Relaxed structures: P6/mmm LaCu2(10-10) on Fm-3m HfN(100)

6 cells of LaCu2(10-10) on 10 of HfN(100), with [1-216] along [010]; the film is strained by +3.4% and −0.4% in the plane and −1.8% along its normal. The learned potential PET-MAD placed the film on the substrate, for up to three pairs of terminations. DFT then relaxed up to 6 Å on each side of the interface, with the rest of the substrate held and the rest of the film rigid, and the same atoms of each slab alone.

The interface (48 Cu, 60 Hf, 24 La and 60 N atoms), relaxed in r2SCAN+rVV10:
192
Lattice="-6.3839 6.3839 0 -9.5759 -6.3839 0 0 0 40.32" pbc="T T F"
N -12.761 -3.192 7.209
N -9.569 -3.192 7.209
N -6.377 -3.192 7.209
N -15.953 0 7.209
N -12.761 0 7.209
N -9.569 0 7.209
N -6.377 0 7.209
N -3.185 0 7.209
N -9.569 3.192 7.209
N -6.377 3.192 7.209
Hf -11.167 -4.788 7.411
Hf -7.975 -4.788 7.411
Hf -14.359 -1.596 7.411
Hf -11.167 -1.596 7.411
Hf -7.975 -1.596 7.411
Hf -4.783 -1.596 7.411
Hf -11.167 1.596 7.411
Hf -7.975 1.596 7.411
Hf -4.783 1.596 7.411
Hf -7.975 4.788 7.411
N -11.168 -4.788 9.549
N -7.976 -4.788 9.549
N -14.36 -1.597 9.549
N -11.168 -1.597 9.549
N -7.976 -1.597 9.549
N -4.784 -1.597 9.549
N -11.168 1.595 9.549
N -7.976 1.595 9.549
N -4.784 1.595 9.549
N -7.976 4.787 9.549
Hf -9.574 -3.193 9.57
Hf -6.382 -3.193 9.57
Hf -12.766 -0.001 9.57
Hf -9.574 -0.001 9.57
Hf -6.382 -0.001 9.57
Hf -3.19 -0.001 9.57
Hf -9.574 3.191 9.57
Hf -6.382 3.191 9.57
Hf -3.19 3.191 9.57
Hf -6.382 6.383 9.57
Hf -7.98 -4.788 11.822
N -9.576 -3.192 11.822
N -6.384 -3.192 11.822
Hf -11.172 -1.596 11.822
Hf -7.98 -1.596 11.822
Hf -4.788 -1.596 11.822
N -12.768 0 11.822
N -9.576 0 11.822
N -6.384 0 11.822
N -3.192 0 11.822
N 0 0 11.822
Hf -11.172 1.596 11.822
Hf -7.98 1.596 11.822
Hf -4.788 1.596 11.822
Hf -1.596 1.596 11.822
N -9.576 3.192 11.822
N -6.384 3.192 11.822
N -3.192 3.192 11.822
Hf -7.98 4.788 11.822
Hf -4.788 4.788 11.822
N -14.36 -1.592 14.036
N -11.174 -1.588 14.024
N -7.979 -1.599 14.031
N -4.785 -1.595 14.029
N -11.172 1.593 14.041
N -7.982 1.599 14.034
N -4.788 1.601 14.03
N -1.593 1.591 14.034
N -7.983 4.788 14.029
Hf -9.573 -6.377 14.105
N -7.975 -4.788 14.054
Hf -12.761 -3.194 14.101
Hf -9.575 -3.191 14.116
Hf -6.388 -3.188 14.103
Hf -12.767 0.001 14.096
Hf -9.571 -0.008 14.105
Hf -6.381 0 14.096
Hf -3.2 0.009 14.096
Hf -9.583 3.194 14.08
Hf -6.378 3.189 14.086
Hf -11.164 -4.771 16.315
Hf -7.978 -4.779 16.345
Hf -11.162 -1.614 16.31
Hf -7.975 -1.605 16.319
Hf -4.796 -1.596 16.3
Hf -11.176 1.602 16.317
Hf -7.98 1.602 16.299
Hf -4.789 1.604 16.295
Hf -7.978 4.793 16.295
Hf -4.784 4.784 16.311
N -9.569 -6.374 16.442
N -12.764 -0.001 16.433
N -9.575 -0.004 16.419
N -6.388 0.007 16.436
N -3.19 0.011 16.419
N -9.576 3.197 16.412
N -6.386 3.195 16.427
N -9.561 -3.195 16.467
N -6.387 -3.195 16.461
N -3.192 3.19 16.454
N -4.789 -1.6 18.445
N -7.983 4.793 18.441
N -11.175 -4.781 18.543
N -14.362 -1.596 18.454
N -11.161 -1.621 18.509
N -7.955 -1.585 18.549
N -11.16 1.603 18.463
N -8.015 1.61 18.48
N -4.786 1.611 18.508
Hf -9.551 -0.023 18.645
N -7.972 -4.793 18.655
Hf -12.752 -3.198 18.723
Hf -12.75 -0.032 18.711
Hf -6.386 0.014 18.687
Hf -3.194 0.063 18.656
Hf -9.578 3.215 18.706
Hf -6.38 3.188 18.705
Hf -6.378 6.371 18.679
Hf -9.589 -3.187 18.773
Hf -6.395 -3.176 18.772
Cu -4.69 -1.286 20.436
Cu -11.146 1.388 20.462
Cu -7.851 1.758 20.547
Cu -4.777 4.602 20.457
Cu -8.154 4.97 20.464
Cu -1.453 1.149 20.829
Cu -5.124 1.534 20.76
Cu -10.149 -0.751 21.176
Cu -12.537 -0.629 21.415
Cu -5.747 -3.06 21.531
Cu -9.93 -3.039 21.506
Cu -9.574 3.163 21.458
La -8.084 -4.971 21.863
La -7.348 -0.526 22.269
La -6.481 3.939 22.548
La -12.459 -3.268 22.675
La -3.562 -0.712 22.863
La -10.997 1.117 23.212
Cu -9.808 -1.727 23.598
Cu -1.034 0.554 23.559
Cu -5.272 1.511 23.716
Cu -13.55 -0.655 23.787
Cu -8.633 2.547 23.781
Cu -6.191 -2.754 23.866
Cu -10.174 -3.812 24.816
Cu -5.741 -0.583 24.976
Cu -8.984 0.293 24.959
Cu -13.282 1.557 24.958
Cu -4.616 3.647 24.988
Cu -8.104 4.748 24.983
La -7.959 -2.195 26.193
La -11.683 -1.131 26.193
La -15.407 -0.067 26.193
La -3.171 0.997 26.193
La -6.895 2.061 26.193
La -10.619 3.125 26.193
Cu -10.353 -3.793 27.422
Cu -5.565 -0.601 27.422
Cu -9.289 0.463 27.422
Cu -13.013 1.527 27.422
Cu -4.501 3.655 27.422
Cu -8.225 4.719 27.422
Cu -6.097 -2.728 28.607
Cu -9.821 -1.664 28.607
Cu -13.545 -0.6 28.607
Cu -1.309 0.464 28.607
Cu -5.033 1.528 28.607
Cu -8.757 2.592 28.607
La -8.496 -4.328 29.801
La -12.22 -3.264 29.801
La -3.708 -1.136 29.801
La -7.432 -0.072 29.801
La -11.156 0.992 29.801
La -6.368 4.184 29.801
Cu -6.093 -2.733 31.062
Cu -9.816 -1.669 31.062
Cu -13.54 -0.605 31.062
Cu -1.305 0.459 31.062
Cu -5.029 1.523 31.062
Cu -8.752 2.587 31.062
Cu -10.349 -3.799 32.294
Cu -5.561 -0.607 32.294
Cu -9.285 0.457 32.294
Cu -13.009 1.521 32.294
Cu -4.497 3.649 32.294
Cu -8.221 4.713 32.294
La -7.957 -2.206 33.205
La -11.681 -1.142 33.205
La -15.405 -0.078 33.205
La -3.169 0.986 33.205
La -6.893 2.05 33.205
La -10.617 3.114 33.205

The strained slab of P6/mmm LaCu2(10-10) alone (48 Cu and 24 La atoms), relaxed in r2SCAN+rVV10:
72
Lattice="-6.3839 6.3839 0 -9.5759 -6.3839 0 0 0 25.92" pbc="T T F"
Cu -7.296 -4.683 6.513
Cu -9.635 -3.975 6.516
Cu -6.224 -0.436 6.515
Cu -8.562 0.275 6.513
Cu -5.162 3.826 6.518
Cu -7.501 4.531 6.518
Cu -6.484 -2.623 7.484
Cu -9.375 -1.786 7.484
Cu -13.962 -0.482 7.487
Cu -0.833 0.333 7.488
Cu -5.453 1.641 7.486
Cu -8.285 2.459 7.489
La -12.19 -3.269 8.324
La -3.67 -1.138 8.324
La -11.122 0.988 8.32
La -8.46 -4.323 9.062
La -7.4 -0.084 9.063
La -6.333 4.18 9.067
Cu -5.8 -2.829 9.847
Cu -10.062 -1.576 9.847
Cu -13.252 -0.699 9.845
Cu -1.54 0.551 9.847
Cu -4.746 1.428 9.845
Cu -8.993 2.678 9.846
Cu -10.565 -3.703 11.062
Cu -5.298 -0.701 11.062
Cu -9.502 0.553 11.061
Cu -12.746 1.427 11.061
Cu -4.234 3.554 11.062
Cu -8.438 4.809 11.062
La -7.934 -2.2 12.33
La -11.658 -1.136 12.33
La -15.382 -0.072 12.33
La -3.146 0.992 12.33
La -6.87 2.056 12.33
La -10.594 3.12 12.33
Cu -10.328 -3.798 13.558
Cu -5.54 -0.606 13.558
Cu -9.264 0.458 13.558
Cu -12.988 1.522 13.558
Cu -4.476 3.65 13.558
Cu -8.2 4.714 13.558
Cu -6.072 -2.733 14.744
Cu -9.796 -1.669 14.744
Cu -13.52 -0.606 14.744
Cu -1.284 0.459 14.744
Cu -5.008 1.523 14.744
Cu -8.732 2.587 14.744
La -8.471 -4.333 15.937
La -12.195 -3.269 15.937
La -3.683 -1.141 15.937
La -7.407 -0.077 15.937
La -11.131 0.987 15.937
La -6.343 4.179 15.937
Cu -6.068 -2.738 17.198
Cu -9.792 -1.674 17.198
Cu -13.516 -0.61 17.198
Cu -1.28 0.454 17.198
Cu -5.004 1.518 17.198
Cu -8.728 2.582 17.198
Cu -10.325 -3.804 18.43
Cu -5.537 -0.612 18.43
Cu -9.261 0.452 18.43
Cu -12.985 1.516 18.43
Cu -4.473 3.644 18.43
Cu -8.197 4.708 18.43
La -7.932 -2.211 19.341
La -11.656 -1.147 19.341
La -15.38 -0.083 19.341
La -3.144 0.981 19.341
La -6.868 2.045 19.341
La -10.592 3.109 19.341

The interface (48 Cu, 60 Hf, 24 La and 60 N atoms), relaxed in r2SCAN+rVV10:
192
Lattice="-6.3839 6.3839 0 -9.5759 -6.3839 0 0 0 40.32" pbc="T T F"
N -12.761 -3.192 6.924
N -9.569 -3.192 6.924
N -6.377 -3.192 6.924
N -15.953 0 6.924
N -12.761 0 6.924
N -9.569 0 6.924
N -6.377 0 6.924
N -3.185 0 6.924
N -9.569 3.192 6.924
N -6.377 3.192 6.924
Hf -11.167 -4.788 7.126
Hf -7.975 -4.788 7.126
Hf -14.359 -1.596 7.126
Hf -11.167 -1.596 7.126
Hf -7.975 -1.596 7.126
Hf -4.783 -1.596 7.126
Hf -11.167 1.596 7.126
Hf -7.975 1.596 7.126
Hf -4.783 1.596 7.126
Hf -7.975 4.788 7.126
N -11.168 -4.788 9.264
N -7.976 -4.788 9.264
Hf -9.574 -3.193 9.285
Hf -6.382 -3.193 9.285
N -14.36 -1.597 9.264
N -11.168 -1.597 9.264
N -7.976 -1.597 9.264
N -4.784 -1.597 9.264
Hf -12.766 -0.001 9.285
Hf -9.574 -0.001 9.285
Hf -6.382 -0.001 9.285
Hf -3.19 -0.001 9.285
N -11.168 1.595 9.264
N -7.976 1.595 9.264
N -4.784 1.595 9.264
Hf -9.574 3.191 9.285
Hf -6.382 3.191 9.285
Hf -3.19 3.191 9.285
N -7.976 4.787 9.264
Hf -6.382 6.383 9.285
Hf -7.98 -4.788 11.537
N -9.576 -3.192 11.537
N -6.384 -3.192 11.537
Hf -11.172 -1.596 11.537
Hf -7.98 -1.596 11.537
Hf -4.788 -1.596 11.537
N -12.768 0 11.537
N -9.576 0 11.537
N -6.384 0 11.537
N -3.192 0 11.537
N 0 0 11.537
Hf -11.172 1.596 11.537
Hf -7.98 1.596 11.537
Hf -4.788 1.596 11.537
Hf -1.596 1.596 11.537
N -9.576 3.192 11.537
N -6.384 3.192 11.537
N -3.192 3.192 11.537
Hf -7.98 4.788 11.537
Hf -4.788 4.788 11.537
N -4.786 -1.599 13.746
N -7.979 1.599 13.747
N -7.98 4.787 13.745
Hf -9.578 -6.376 13.808
N -11.171 -4.785 13.753
N -7.979 -4.788 13.756
Hf -12.757 -3.193 13.819
Hf -9.578 -3.192 13.815
Hf -6.386 -3.191 13.809
N -11.168 -1.6 13.759
N -7.984 -1.598 13.755
Hf -12.764 -0.004 13.802
Hf -9.577 -0.006 13.812
Hf -6.38 -0.004 13.814
Hf -3.195 0.006 13.806
N -11.169 1.595 13.755
N -4.787 1.6 13.752
Hf -9.579 3.194 13.782
Hf -6.382 3.188 13.793
N -4.79 4.789 13.757
Hf -11.173 -4.779 16.034
Hf -7.981 -4.788 16.034
Hf -14.349 -1.597 16.027
Hf -11.173 -1.606 16.042
Hf -7.979 -1.604 16.036
Hf -4.781 -1.593 16.008
Hf -11.168 1.596 16.017
Hf -7.991 1.588 16.001
Hf -4.78 1.595 16.034
Hf -7.984 4.797 15.999
N -9.569 -6.38 16.137
N -9.572 -3.193 16.133
N -6.381 -3.193 16.148
N -12.765 0.001 16.136
N -9.58 -0.01 16.148
N -6.386 -0.002 16.134
N -3.189 0.008 16.14
N -9.573 3.194 16.118
N -6.385 3.189 16.099
N -3.193 3.186 16.179
N -4.763 -1.586 18.18
N -11.167 1.615 18.182
N -8.003 1.591 18.172
N -7.965 4.783 18.156
N -4.791 4.778 18.181
N -7.963 -4.808 18.298
N -11.184 -1.579 18.333
N -7.948 -1.6 18.309
Hf -6.391 -0.005 18.344
N -4.82 1.601 18.307
N -1.607 1.575 18.267
Hf -6.397 3.173 18.298
Hf -9.576 -6.357 18.353
Hf -9.566 -3.193 18.413
Hf -6.378 -3.198 18.363
Hf -12.764 -0.007 18.375
Hf -9.575 -0.015 18.361
Hf -3.181 0.021 18.369
Hf -9.567 3.211 18.413
Hf -3.18 3.18 18.455
Cu -4.604 -1.368 20.215
Cu -8.223 1.439 20.213
Cu -11.215 1.773 20.222
Cu -7.703 4.721 20.164
Cu -4.897 4.68 20.202
Cu -9.756 -3.355 20.92
La -5.433 1.847 21.203
La -7.357 -1.635 21.391
La -14.236 0.948 21.369
La -11.178 -1.038 21.457
La -2.071 1.002 21.642
La -9.44 3.387 22.089
Cu -6.513 4.871 22.319
Cu -13.578 -2.296 22.502
Cu -4.6 -0.494 22.637
Cu -8.182 0.795 22.625
Cu -11.884 1.819 22.663
Cu -9.36 -3.487 23.17
Cu -4.074 1.835 23.833
Cu -7.25 2.797 23.846
Cu -9.72 -5.823 23.867
Cu -5.26 -2.456 23.935
Cu -8.898 -1.235 23.897
Cu -12.676 -0.272 23.871
La -11.291 -2.994 25.142
La -6.366 0.207 25.112
La -7.409 -4.076 25.229
La -2.64 -0.852 25.165
La -10.1 1.237 25.169
La -5.285 4.467 25.15
Cu -9.834 -5.663 26.348
Cu -5.046 -2.471 26.348
Cu -8.77 -1.407 26.348
Cu -12.494 -0.343 26.348
Cu -3.982 1.785 26.348
Cu -7.706 2.849 26.348
Cu -9.302 -3.535 27.533
Cu -13.026 -2.471 27.533
Cu -4.514 -0.343 27.533
Cu -8.238 0.721 27.533
Cu -11.962 1.785 27.533
Cu -7.174 4.977 27.533
La -6.909 -1.938 28.761
La -10.632 -0.874 28.761
La -14.356 0.19 28.761
La -2.12 1.254 28.761
La -5.845 2.318 28.761
La -9.568 3.382 28.761
Cu -9.301 -3.534 30.002
Cu -13.025 -2.47 30.002
Cu -4.513 -0.342 30.002
Cu -8.237 0.722 30.002
Cu -11.961 1.786 30.002
Cu -7.173 4.978 30.002
Cu -9.834 -5.663 31.128
Cu -5.045 -2.471 31.128
Cu -8.77 -1.407 31.128
Cu -12.493 -0.343 31.128
Cu -3.982 1.785 31.128
Cu -7.705 2.849 31.128
La -7.447 -4.074 32.374
La -11.171 -3.01 32.374
La -2.659 -0.882 32.374
La -6.383 0.182 32.374
La -10.107 1.246 32.374
La -5.319 4.438 32.374
Cu -9.843 -5.673 33.484
Cu -5.055 -2.481 33.484
Cu -8.779 -1.417 33.484
Cu -12.503 -0.353 33.484
Cu -3.991 1.775 33.484
Cu -7.715 2.839 33.484

The strained slab of P6/mmm LaCu2(10-10) alone (48 Cu and 24 La atoms), relaxed in r2SCAN+rVV10:
72
Lattice="-6.3839 6.3839 0 -9.5759 -6.3839 0 0 0 26.88" pbc="T T F"
Cu -9.361 -3.517 6.868
Cu -12.983 -2.491 6.868
Cu -4.467 -0.364 6.868
Cu -8.299 0.74 6.868
Cu -11.919 1.762 6.868
Cu -7.239 5.001 6.867
La -6.915 -1.939 8.002
La -14.364 0.189 8.002
La -5.852 2.317 8.001
La -10.639 -0.874 8.054
La -2.128 1.256 8.055
La -9.576 3.382 8.054
Cu -9.283 -3.54 9.233
Cu -13.057 -2.461 9.233
Cu -4.545 -0.333 9.232
Cu -8.219 0.715 9.233
Cu -11.992 1.795 9.233
Cu -7.155 4.971 9.232
Cu -9.818 -5.667 10.365
Cu -5.071 -2.462 10.365
Cu -8.754 -1.411 10.365
Cu -12.519 -0.334 10.365
Cu -4.008 1.795 10.365
Cu -7.69 2.845 10.365
La -7.443 -4.063 11.643
La -11.168 -2.998 11.634
La -2.655 -0.871 11.634
La -6.379 0.192 11.643
La -10.103 1.258 11.634
La -5.316 4.449 11.643
Cu -9.835 -5.657 12.841
Cu -5.047 -2.465 12.841
Cu -8.771 -1.401 12.841
Cu -12.495 -0.337 12.841
Cu -3.983 1.791 12.841
Cu -7.707 2.855 12.841
Cu -9.303 -3.528 14.027
Cu -13.027 -2.465 14.027
Cu -4.515 -0.336 14.027
Cu -8.239 0.728 14.027
Cu -11.963 1.792 14.027
Cu -7.175 4.984 14.027
La -6.909 -1.931 15.255
La -10.633 -0.867 15.255
La -14.357 0.197 15.255
La -2.121 1.261 15.255
La -5.845 2.325 15.255
La -9.569 3.389 15.255
Cu -9.301 -3.527 16.496
Cu -13.025 -2.463 16.496
Cu -4.513 -0.335 16.496
Cu -8.237 0.729 16.496
Cu -11.961 1.793 16.496
Cu -7.173 4.985 16.496
Cu -9.834 -5.657 17.622
Cu -5.046 -2.465 17.622
Cu -8.77 -1.401 17.622
Cu -12.494 -0.337 17.622
Cu -3.982 1.791 17.622
Cu -7.706 2.855 17.622
La -7.447 -4.067 18.868
La -11.171 -3.003 18.868
La -2.659 -0.875 18.868
La -6.383 0.189 18.868
La -10.107 1.253 18.868
La -5.319 4.445 18.868
Cu -9.843 -5.666 19.978
Cu -5.055 -2.474 19.978
Cu -8.779 -1.41 19.978
Cu -12.503 -0.346 19.978
Cu -3.991 1.782 19.978
Cu -7.715 2.846 19.978

The interface (48 Cu, 60 Hf, 24 La and 60 N atoms), relaxed in r2SCAN+rVV10:
192
Lattice="-6.3839 6.3839 0 -9.5759 -6.3839 0 0 0 40.32" pbc="T T F"
N -12.761 -3.192 6.635
N -9.569 -3.192 6.635
N -6.377 -3.192 6.635
N -15.953 0 6.635
N -12.761 0 6.635
N -9.569 0 6.635
N -6.377 0 6.635
N -3.185 0 6.635
N -9.569 3.192 6.635
N -6.377 3.192 6.635
Hf -11.167 -4.788 6.836
Hf -7.975 -4.788 6.836
Hf -14.359 -1.596 6.836
Hf -11.167 -1.596 6.836
Hf -7.975 -1.596 6.836
Hf -4.783 -1.596 6.836
Hf -11.167 1.596 6.836
Hf -7.975 1.596 6.836
Hf -4.783 1.596 6.836
Hf -7.975 4.788 6.836
N -11.168 -4.788 8.974
N -7.976 -4.788 8.974
Hf -9.574 -3.193 8.996
Hf -6.382 -3.193 8.996
N -14.36 -1.597 8.974
N -11.168 -1.597 8.974
N -7.976 -1.597 8.974
N -4.784 -1.597 8.974
Hf -12.766 -0.001 8.996
Hf -9.574 -0.001 8.996
Hf -6.382 -0.001 8.996
Hf -3.19 -0.001 8.996
N -11.168 1.595 8.974
N -7.976 1.595 8.974
N -4.784 1.595 8.974
Hf -9.574 3.191 8.996
Hf -6.382 3.191 8.996
Hf -3.19 3.191 8.996
N -7.976 4.787 8.974
Hf -6.382 6.383 8.996
Hf -7.98 -4.788 11.247
N -9.576 -3.192 11.247
N -6.384 -3.192 11.247
Hf -11.172 -1.596 11.247
Hf -7.98 -1.596 11.247
Hf -4.788 -1.596 11.247
N -12.768 0 11.247
N -9.576 0 11.247
N -6.384 0 11.247
N -3.192 0 11.247
N 0 0 11.247
Hf -11.172 1.596 11.247
Hf -7.98 1.596 11.247
Hf -4.788 1.596 11.247
Hf -1.596 1.596 11.247
N -9.576 3.192 11.247
N -6.384 3.192 11.247
N -3.192 3.192 11.247
Hf -7.98 4.788 11.247
Hf -4.788 4.788 11.247
N -11.171 -4.785 13.425
N -14.365 -1.592 13.45
N -7.981 -1.596 13.448
N -4.789 1.593 13.426
Hf -9.577 -6.38 13.52
N -7.98 -4.789 13.465
Hf -12.767 -3.188 13.516
Hf -9.573 -3.178 13.52
Hf -6.385 -3.187 13.533
N -11.177 -1.589 13.462
N -4.784 -1.603 13.464
Hf -12.766 0.006 13.533
Hf -9.575 -0.005 13.533
Hf -6.388 -0.014 13.521
Hf -3.195 -0.005 13.517
N -11.172 1.596 13.49
N -7.981 1.597 13.466
Hf -9.578 3.187 13.533
Hf -6.383 3.187 13.52
N -7.979 4.784 13.451
Hf -11.162 -4.779 15.663
Hf -14.381 -1.568 15.718
Hf -11.206 -1.552 15.747
Hf -7.981 -1.595 15.705
Hf -4.798 1.585 15.664
Hf -7.963 4.759 15.723
N -9.582 -6.367 15.796
Hf -7.953 -4.772 15.756
N -12.776 -3.182 15.766
N -9.592 -3.177 15.78
Hf -4.755 -1.639 15.75
N -6.37 -0.014 15.781
N -3.184 -0.011 15.769
Hf -11.173 1.598 15.807
Hf -8.009 1.582 15.758
N -6.378 3.175 15.798
N -6.38 -3.188 15.858
N -12.781 0.021 15.874
N -9.583 -0.001 15.858
N -9.564 3.173 15.878
N -11.194 -4.756 17.906
Hf -9.625 -3.159 17.913
Hf -6.341 -0.031 17.915
Hf -3.125 0.046 17.893
N -4.764 1.563 17.911
Hf -3.255 3.147 17.888
Hf -9.613 -6.323 17.951
N -8.017 -4.731 18.038
N -11.239 -1.614 18.044
N -7.983 -1.595 17.954
N -4.724 -1.576 18.047
N -7.946 1.541 18.038
Hf -6.342 3.13 17.955
N -7.93 4.794 18.024
N -4.835 4.781 18.018
Hf -6.369 -3.124 18.072
Hf -9.6 -0.068 18.074
Hf -12.855 -0.009 18.113
N -11.175 1.598 18.071
Hf -9.492 3.202 18.12
La -8.409 -4.169 20.758
La -11.755 -2.335 20.793
La -4.26 -0.836 20.788
La -7.582 0.981 20.757
La -11.188 1.598 20.84
La -6.441 4.794 20.832
Cu -6.596 -2.064 21.735
Cu -9.4 -1.128 21.721
Cu -13.457 -0.099 21.723
Cu -1.547 1.029 21.687
Cu -4.9 2.182 21.686
Cu -8.944 3.298 21.72
Cu -10.245 -3.284 23.02
Cu -2.042 -1.023 22.984
Cu -5.767 0.102 23.027
Cu -4.415 4.231 22.98
Cu -6.715 -4.261 23.084
Cu -9.292 1.068 23.081
La -9.084 -5.904 24.246
La -3.222 1.606 24.185
La -6.94 2.724 24.247
La -4.336 -2.639 24.273
La -8.01 -1.593 24.31
La -11.683 -0.545 24.272
Cu -6.68 -4.266 25.505
Cu -10.402 -3.201 25.476
Cu -1.919 -1.052 25.453
Cu -5.618 0.021 25.479
Cu -9.341 1.085 25.503
Cu -4.53 4.257 25.452
Cu -6.15 -2.122 26.652
Cu -9.873 -1.058 26.652
Cu -13.598 0.006 26.652
Cu -1.362 1.07 26.652
Cu -5.086 2.134 26.652
Cu -8.809 3.198 26.652
La -8.544 -3.717 27.88
La -12.268 -2.653 27.88
La -3.756 -0.525 27.88
La -7.48 0.539 27.88
La -11.204 1.603 27.88
La -6.416 4.795 27.88
Cu -6.15 -2.122 29.108
Cu -9.874 -1.058 29.108
Cu -13.598 0.006 29.108
Cu -1.362 1.07 29.108
Cu -5.086 2.134 29.108
Cu -8.81 3.198 29.108
Cu -6.683 -4.25 30.287
Cu -10.407 -3.186 30.287
Cu -1.895 -1.058 30.287
Cu -5.619 0.006 30.287
Cu -9.343 1.07 30.287
Cu -4.555 4.262 30.287
La -9.074 -5.845 31.5
La -4.286 -2.653 31.5
La -8.01 -1.589 31.5
La -11.734 -0.525 31.5
La -3.222 1.603 31.5
La -6.946 2.667 31.5
Cu -6.682 -4.257 32.728
Cu -10.406 -3.193 32.728
Cu -1.894 -1.065 32.728
Cu -5.618 -0.001 32.728
Cu -9.342 1.063 32.728
Cu -4.554 4.255 32.728
Cu -6.149 -2.128 33.717
Cu -9.873 -1.064 33.717
Cu -13.597 0 33.717
Cu -1.361 1.064 33.717
Cu -5.085 2.128 33.717
Cu -8.809 3.192 33.717

The strained slab of P6/mmm LaCu2(10-10) alone (48 Cu and 24 La atoms), relaxed in r2SCAN+rVV10:
72
Lattice="-6.3839 6.3839 0 -9.5759 -6.3839 0 0 0 25.92" pbc="T T F"
La -8.545 -3.723 6.496
La -12.269 -2.659 6.496
La -3.757 -0.531 6.496
La -7.481 0.533 6.496
La -11.205 1.597 6.496
La -6.417 4.789 6.496
Cu -6.151 -2.126 7.44
Cu -9.875 -1.062 7.44
Cu -13.599 0.002 7.44
Cu -1.363 1.066 7.44
Cu -5.087 2.13 7.44
Cu -8.811 3.194 7.44
Cu -6.682 -4.253 8.685
Cu -10.406 -3.189 8.685
Cu -1.894 -1.061 8.685
Cu -5.618 0.003 8.685
Cu -9.342 1.067 8.685
Cu -4.554 4.259 8.685
La -9.077 -5.847 9.929
La -4.289 -2.655 9.929
La -8.013 -1.591 9.929
La -11.737 -0.527 9.929
La -3.225 1.601 9.929
La -6.949 2.665 9.929
Cu -6.682 -4.249 11.148
Cu -10.406 -3.185 11.148
Cu -1.894 -1.057 11.148
Cu -5.618 0.007 11.148
Cu -9.342 1.071 11.148
Cu -4.554 4.263 11.148
Cu -6.15 -2.12 12.316
Cu -9.874 -1.056 12.316
Cu -13.598 0.008 12.316
Cu -1.362 1.072 12.316
Cu -5.086 2.136 12.316
Cu -8.81 3.2 12.316
La -8.544 -3.715 13.544
La -12.268 -2.651 13.544
La -3.756 -0.523 13.544
La -7.48 0.541 13.544
La -11.204 1.605 13.544
La -6.416 4.797 13.544
Cu -6.15 -2.12 14.772
Cu -9.874 -1.056 14.772
Cu -13.598 0.008 14.772
Cu -1.362 1.072 14.772
Cu -5.086 2.136 14.772
Cu -8.81 3.2 14.772
Cu -6.683 -4.248 15.95
Cu -10.407 -3.184 15.95
Cu -1.895 -1.056 15.95
Cu -5.619 0.008 15.95
Cu -9.343 1.072 15.95
Cu -4.555 4.264 15.95
La -9.074 -5.843 17.164
La -4.286 -2.651 17.164
La -8.01 -1.587 17.164
La -11.734 -0.523 17.164
La -3.222 1.605 17.164
La -6.946 2.669 17.164
Cu -6.682 -4.255 18.392
Cu -10.406 -3.191 18.392
Cu -1.895 -1.063 18.392
Cu -5.618 0.001 18.392
Cu -9.342 1.065 18.392
Cu -4.554 4.257 18.392
Cu -6.149 -2.126 19.381
Cu -9.873 -1.062 19.381
Cu -13.597 0.002 19.381
Cu -1.361 1.066 19.381
Cu -5.085 2.13 19.381
Cu -8.809 3.194 19.381
